Relaxed surfaces of Ir2NaCa2O7 (Cmc21)

Miller indices refer to the conventional cell with roughly a = 19.4 Å, b = 5.4 Å, c = 5.5 Å. A slab's termination, or an adsorbate's site, needn't be the most stable one. Unless it was free, the lattice is the bulk crystal's, which may come from another functional.

A (100) slab (8 Ca, 8 Ir, 4 Na and 28 O atoms, net moment 12 μB), relaxed in r2SCAN+rVV10:
48
Lattice="5.3269 0 0 0 5.4819 0 0 0 32.376" pbc="T T F"
O 1.709 0.108 7.52
O 3.618 2.849 7.52
Ca 1.397 2.402 7.717
Ca 3.93 5.142 7.717
O 5.044 1.096 8.993
O 0.283 3.837 8.993
Ir 3.994 2.733 9.455
Ir 1.333 5.474 9.455
O 2.3 1.723 9.748
O 3.027 4.464 9.748
Na 3.93 0.301 11.342
O 4.453 2.629 11.325
Na 1.397 3.042 11.342
O 0.874 5.37 11.325
O 2.33 1.682 12.895
O 2.997 4.423 12.895
Ir 3.991 2.725 13.205
Ir 1.336 5.466 13.205
O 5.061 1.107 13.657
O 0.266 3.848 13.657
Ca 1.353 2.419 15.001
Ca 3.973 5.16 15.001
O 1.701 0.075 15.167
O 3.626 2.816 15.167
O 4.365 0.075 17.209
O 0.962 2.816 17.209
Ca 4.017 2.419 17.374
Ca 1.31 5.16 17.374
O 2.397 1.107 18.719
O 2.929 3.848 18.719
Ir 1.328 2.725 19.171
Ir 3.999 5.466 19.171
O 4.993 1.682 19.481
O 0.333 4.423 19.481
Na 1.266 0.301 21.034
Na 4.061 3.042 21.034
O 1.789 2.629 21.051
O 3.538 5.37 21.051
O 4.964 1.723 22.628
O 0.363 4.464 22.628
Ir 1.331 2.733 22.921
Ir 3.996 5.474 22.921
O 2.381 1.096 23.383
O 2.946 3.837 23.383
Ca 4.06 2.402 24.659
Ca 1.267 5.142 24.659
O 4.373 0.108 24.856
O 0.954 2.849 24.856
